Relaxed crystal structures

Y2Mg4C3Se (R-3m), relaxed in r2SCAN:
{"group": "R-3m", "cell": {"a": 3.668, "c": 46.787}, "sites": [["Y", "6c", 0, 0, 0.2094], ["Mg", "6c", 0, 0, 0.3154], ["Mg", "6c", 0, 0, 0.4111], ["C", "3a", 0, 0, 0], ["C", "6c", 0, 0, 0.0968], ["Se", "3b", 0, 0, 0.5]]}

Y2Mg4C3Se (P-3m1), relaxed in r2SCAN:
{"group": "P-3m1", "cell": {"a": 3.794, "c": 12.862}, "sites": [["Y", "2d", "1/3", "2/3", 0.6524], ["Mg", "2d", "1/3", "2/3", 0.0609], ["Mg", "2c", 0, 0, 0.1845], ["C", "1a", 0, 0, 0], ["C", "2d", "1/3", "2/3", 0.2476], ["Se", "1b", 0, 0, 0.5]]}

Y2C3Se (C2/m), relaxed in r2SCAN:
{"group": "C2/m", "cell": {"a": 6.737, "b": 3.876, "c": 9.2, "beta": 115.22}, "sites": [["Y", "4i", 0.5286, 0, 0.265], ["C", "4i", 0.1337, 0, 0.1542], ["C", "2a", 0, 0, 0], ["Se", "2c", 0, 0, 0.5]]}

Y2Mg4C3Se (P21/m), relaxed in r2SCAN:
{"group": "P2_1/m", "cell": {"a": 6.859, "b": 3.775, "c": 59.319, "beta": 89.4}, "sites": [["C", "2e", 0.3275, 0.25, 0.0066], ["C", "2e", 0.8275, 0.75, 0.0066], ["Y", "2e", 0.625, 0.25, 0.0251], ["Y", "2e", 0.125, 0.75, 0.0251], ["Se", "2e", 0.9661, 0.25, 0.0575], ["Se", "2e", 0.4661, 0.75, 0.0575], ["Y", "2e", 0.3073, 0.25, 0.09], ["Y", "2e", 0.8073, 0.75, 0.09], ["C", "2e", 0.6048, 0.25, 0.1084], ["C", "2e", 0.105, 0.75, 0.1085], ["C", "2e", 0.7593, 0.25, 0.1217], ["C", "2e", 0.2594, 0.75, 0.1218], ["Y", "2e", 0.0566, 0.25, 0.1399], ["Y", "2e", 0.5577, 0.75, 0.1399], ["Se", "2e", 0.3982, 0.25, 0.1729], ["Se", "2e", 0.8984, 0.75, 0.1728], ["Y", "2e", 0.728, 0.25, 0.2051], ["Y", "2e", 0.2314, 0.75, 0.2052], ["C", "2e", 0.0517, 0.25, 0.2215], ["C", "2e", 0.5558, 0.75, 0.2226], ["C", "2e", 0.1054, 0.25, 0.2429], ["C", "2e", 0.601, 0.75, 0.2442], ["C", "2e", 0.1494, 0.25, 0.2646], ["C", "2e", 0.6435, 0.75, 0.2661], ["Mg", "2e", 0.4699, 0.25, 0.2709], ["Mg", "2e", 0.9674, 0.75, 0.2649], ["Mg", "2e", 0.1095, 0.25, 0.3008], ["Mg", "2e", 0.6827, 0.75, 0.3041], ["Mg", "2e", 0.4125, 0.25, 0.3355], ["Mg", "2e", 0.8784, 0.25, 0.341], ["Mg", "2e", 0.1508, 0.75, 0.3667], ["Mg", "2e", 0.6296, 0.75, 0.3685], ["Mg", "2e", 0.3816, 0.25, 0.3978], ["Mg", "2e", 0.8921, 0.25, 0.3967], ["Mg", "2e", 0.1314, 0.75, 0.4268], ["Mg", "2e", 0.636, 0.75, 0.4262], ["Mg", "2e", 0.3805, 0.25, 0.4557], ["Mg", "2e", 0.8801, 0.25, 0.4558], ["Mg", "2e", 0.1259, 0.75, 0.4853], ["Mg", "2e", 0.6275, 0.75, 0.4853]]}

Y2Mg4C3Se (P-3m1), relaxed in r2SCAN:
{"group": "P-3m1", "cell": {"a": 3.808, "c": 13.69}, "sites": [["C", "1a", 0, 0, 0], ["Y", "2d", "2/3", "1/3", 0.0959], ["C", "2d", "1/3", "2/3", 0.2282], ["Mg", "2c", 0, 0, 0.2451], ["Mg", "2d", "1/3", "2/3", 0.3846], ["Se", "1b", 0, 0, 0.5]]}

Y2Mg4C3Se (P21/m), relaxed in r2SCAN:
{"group": "P2_1/m", "cell": {"a": 6.998, "b": 3.642, "c": 29.974, "beta": 88.75}, "sites": [["C", "2e", 0.3259, 0.25, 0.0132], ["C", "2e", 0.8259, 0.75, 0.0127], ["Y", "2e", 0.6178, 0.25, 0.0489], ["Y", "2e", 0.1149, 0.75, 0.0494], ["Se", "2e", 0.9502, 0.25, 0.115], ["Se", "2e", 0.4528, 0.75, 0.1146], ["Y", "2e", 0.2894, 0.25, 0.178], ["Y", "2e", 0.7787, 0.75, 0.1788], ["C", "2e", 0.5826, 0.25, 0.2188], ["C", "2e", 0.0732, 0.75, 0.2146], ["C", "2e", 0.7037, 0.25, 0.2529], ["C", "2e", 0.2219, 0.75, 0.2413], ["Mg", "2e", 1.0216, 0.25, 0.2648], ["Mg", "2e", 0.4918, 0.75, 0.2692], ["Mg", "2e", 0.7169, 0.25, 0.3303], ["Mg", "2e", 0.1077, 0.75, 0.3507], ["Mg", "2e", 0.8831, 0.25, 0.4186], ["Mg", "2e", 0.3989, 0.25, 0.4027], ["Mg", "2e", 0.6169, 0.75, 0.4702], ["Mg", "2e", 0.1446, 0.75, 0.4691]]}

Y2Mg4C3Se (P21/m), relaxed in r2SCAN:
{"group": "P2_1/m", "cell": {"a": 6.842, "b": 3.733, "c": 55.478, "beta": 86}, "sites": [["C", "2e", 0.3235, 0.25, 0.0072], ["C", "2e", 0.8235, 0.75, 0.0072], ["Y", "2e", 0.612, 0.25, 0.0271], ["Y", "2e", 0.112, 0.75, 0.0271], ["Se", "2e", 0.9353, 0.25, 0.062], ["Se", "2e", 0.4356, 0.75, 0.062], ["Y", "2e", 0.2584, 0.25, 0.0968], ["Y", "2e", 0.7588, 0.75, 0.0969], ["C", "2e", 0.5464, 0.25, 0.1169], ["C", "2e", 0.0468, 0.75, 0.1168], ["C", "2e", 0.6936, 0.25, 0.1311], ["C", "2e", 0.1949, 0.75, 0.131], ["Y", "2e", -0.0172, 0.25, 0.1512], ["Y", "2e", 0.4812, 0.75, 0.1514], ["Se", "2e", 0.3016, 0.25, 0.1859], ["Se", "2e", 0.8059, 0.75, 0.1855], ["Y", "2e", 0.6111, 0.25, 0.2207], ["Y", "2e", 0.1084, 0.75, 0.2225], ["C", "2e", -0.0676, 0.25, 0.2438], ["C", "2e", 0.4404, 0.75, 0.2437], ["Mg", "2e", 0.2848, 0.25, 0.2602], ["Mg", "2e", 0.7484, 0.75, 0.2591], ["Mg", "2e", -0.0749, 0.25, 0.2852], ["Mg", "2e", 0.4203, 0.75, 0.2925], ["C", "2e", 0.235, 0.25, 0.3014], ["C", "2e", 0.7515, 0.75, 0.3012], ["Mg", "2e", 0.6296, 0.25, 0.32], ["Mg", "2e", 0.0512, 0.75, 0.3158], ["Mg", "2e", 0.2366, 0.25, 0.3409], ["Mg", "2e", 0.7585, 0.75, 0.3558], ["C", "2e", 0.5579, 0.25, 0.3608], ["C", "2e", 0.0802, 0.75, 0.3582], ["Mg", "2e", 1.0082, 0.25, 0.3825], ["Mg", "2e", 0.3755, 0.75, 0.371], ["Mg", "2e", 0.5656, 0.25, 0.4015], ["Mg", "2e", 0.1986, 0.75, 0.4232], ["Mg", "2e", 0.8642, 0.25, 0.4437], ["Mg", "2e", 0.4186, 0.25, 0.4555], ["Mg", "2e", 0.6548, 0.75, 0.486], ["Mg", "2e", 0.1071, 0.75, 0.4803]]}

Y2Mg4C3Se (P63/mmc), relaxed in r2SCAN:
{"group": "P6_3/mmc", "cell": {"a": 3.792, "c": 25.816}, "sites": [["C", "2a", 0, 0, 0], ["Se", "2b", 0, 0, 0.25], ["Y", "4f", "2/3", "1/3", 0.1731], ["C", "4f", "1/3", "2/3", 0.1234], ["Mg", "4f", "1/3", "2/3", 0.0304], ["Mg", "4e", 0, 0, 0.092]]}

Y2Mg4C3Se (P-1), relaxed in r2SCAN:
{"group": "P-1", "cell": {"a": 6.714, "b": 3.899, "c": 57.817, "alpha": 89.81, "beta": 87.68, "gamma": 88.58}, "sites": [["C", "2i", 0.2874, 0.3665, 0.0068], ["C", "2i", 0.7873, 0.8666, 0.0068], ["Y", "2i", 0.432, 0.8172, 0.0257], ["Y", "2i", 0.932, 0.3172, 0.0257], ["Se", "2i", 0.5936, 0.3349, 0.0588], ["Se", "2i", 0.0935, 0.8348, 0.0588], ["Y", "2i", 0.2551, 0.3525, 0.092], ["Y", "2i", 0.7552, 0.8526, 0.092], ["C", "2i", 0.3996, 0.8025, 0.1109], ["C", "2i", 0.8997, 0.3026, 0.111], ["C", "2i", 0.4742, 0.0354, 0.1246], ["C", "2i", 0.9744, 0.5357, 0.1246], ["Y", "2i", 0.6192, 0.4861, 0.1431], ["Y", "2i", 0.1192, -0.0133, 0.1432], ["Se", "2i", 0.2804, 0.5049, 0.1769], ["Se", "2i", 0.78, 0.0013, 0.1769], ["Y", "2i", 0.4366, 0.0047, 0.2098], ["Y", "2i", 0.9365, 0.5004, 0.2098], ["C", "2i", 0.591, 0.5077, 0.2271], ["C", "2i", 0.0899, -0.0133, 0.2272], ["C", "2i", 0.6736, 0.4492, 0.2472], ["C", "2i", 0.1715, 0.0548, 0.2471], ["C", "2i", 0.7415, 0.4097, 0.2682], ["C", "2i", 0.2412, 0.102, 0.2679], ["Mg", "2i", 0.4057, 0.6009, 0.2704], ["Mg", "2i", 0.9075, -0.1023, 0.2706], ["Mg", "2i", 0.696, 0.3101, 0.3061], ["Mg", "2i", 0.1941, 0.2014, 0.3059], ["Mg", "2i", 0.4316, 0.7468, 0.3359], ["Mg", "2i", 0.9333, 0.7621, 0.3355], ["Mg", "2i", 0.6726, 0.2573, 0.3658], ["Mg", "2i", 0.1713, 0.2498, 0.3657], ["Mg", "2i", 0.4113, 0.7514, 0.3956], ["Mg", "2i", 0.9116, 0.7539, 0.3956], ["Mg", "2i", 0.6511, 0.2526, 0.4254], ["Mg", "2i", 0.1511, 0.2511, 0.4253], ["Mg", "2i", 0.3905, 0.7506, 0.4553], ["Mg", "2i", 0.8907, 0.7516, 0.4552], ["Mg", "2i", 0.6302, 0.2507, 0.4851], ["Mg", "2i", 0.1301, 0.2501, 0.4851]]}

Y2Mg4C3Se (P21/c), relaxed in r2SCAN:
{"group": "P2_1/a", "cell": {"a": 6.921, "b": 3.781, "c": 57.666, "beta": 89.11}, "sites": [["C", "4e", 0.0773, 0, 0.0066], ["Y", "4e", 0.3719, 0, 0.0256], ["Se", "4e", 0.7116, 0, 0.0589], ["Y", "4e", 0.0515, 0, 0.0922], ["C", "4e", 0.3461, 0.0003, 0.1111], ["C", "4e", 0.4999, 0.0002, 0.1246], ["Y", "4e", 0.7951, -0.0009, 0.1431], ["Se", "4e", 0.1352, 0.0025, 0.1771], ["Y", "4e", 0.4616, -0.0038, 0.21], ["C", "4e", 0.7948, 0.0156, 0.2275], ["C", "4e", 0.7014, 0.9379, 0.247], ["C", "4e", 0.6199, 0.8846, 0.2676], ["Mg", "4e", 0.9459, 0.119, 0.2701], ["Mg", "4e", 0.6486, 0.794, 0.3055], ["Mg", "4e", 0.8959, 0.2431, 0.335], ["Mg", "4e", 0.642, 0.753, 0.3651], ["Mg", "4e", 0.8881, 0.2486, 0.395], ["Mg", "4e", 0.6344, 0.7508, 0.4248], ["Mg", "4e", 0.8807, 0.2497, 0.4549], ["Mg", "4e", 0.6269, 0.7502, 0.485]]}

Y2Mg4C3Se (P-3m1), relaxed in r2SCAN+rVV10:
{"group": "P-3m1", "cell": {"a": 3.786, "c": 12.828}, "sites": [["Y", "2d", "1/3", "2/3", 0.6521], ["Mg", "2d", "1/3", "2/3", 0.061], ["Mg", "2c", 0, 0, 0.1847], ["C", "1a", 0, 0, 0], ["C", "2d", "1/3", "2/3", 0.2479], ["Se", "1b", 0, 0, 0.5]]}

Y2Mg4C3Se (P21/c), relaxed in r2SCAN+rVV10:
{"group": "P2_1/a", "cell": {"a": 6.902, "b": 3.765, "c": 57.547, "beta": 89.17}, "sites": [["C", "4e", 0.0774, -0.0001, 0.0067], ["Y", "4e", 0.373, 0, 0.0256], ["Se", "4e", 0.7117, 0, 0.0588], ["Y", "4e", 0.0505, 0, 0.092], ["C", "4e", 0.3461, 0.0004, 0.1109], ["C", "4e", 0.5003, 0.0003, 0.1245], ["Y", "4e", 0.7963, -0.0011, 0.143], ["Se", "4e", 0.1353, 0.003, 0.1769], ["Y", "4e", 0.4616, -0.0046, 0.2097], ["C", "4e", 0.7946, 0.0183, 0.2273], ["C", "4e", 0.7002, 0.931, 0.2467], ["C", "4e", 0.6181, 0.8715, 0.2672], ["Mg", "4e", 0.9413, 0.1315, 0.2696], ["Mg", "4e", 0.6468, 0.7877, 0.305], ["Mg", "4e", 0.8939, 0.2439, 0.3345], ["Mg", "4e", 0.6404, 0.7526, 0.3647], ["Mg", "4e", 0.8869, 0.2488, 0.3946], ["Mg", "4e", 0.6335, 0.7507, 0.4246], ["Mg", "4e", 0.8801, 0.2497, 0.4548], ["Mg", "4e", 0.6267, 0.7502, 0.485]]}

Y2Mg4C3Se (P2/c), relaxed in r2SCAN:
{"group": "P2/c", "cell": {"a": 28.29, "b": 3.782, "c": 6.963, "beta": 93.68}, "sites": [["Y", "4g", 0.1237, 0.251, 0.451], ["Y", "4g", 0.2413, 0.4877, 0.1831], ["Mg", "2e", 0, 0.7508, 0.25], ["Mg", "2f", 0.5, 0.4995, 0.25], ["Mg", "4g", 0.3201, -0.0023, 0.4543], ["Mg", "4g", 0.3786, 0.4999, 0.2205], ["Mg", "4g", 0.4402, -0.0005, 0.4853], ["C", "4g", 0.1618, 0.2471, 0.7795], ["C", "4g", 0.1992, 0.0968, 0.8775], ["C", "4g", 0.2423, 0.0138, 0.4424], ["Se", "4g", 0.0548, 0.2512, 0.0984]]}
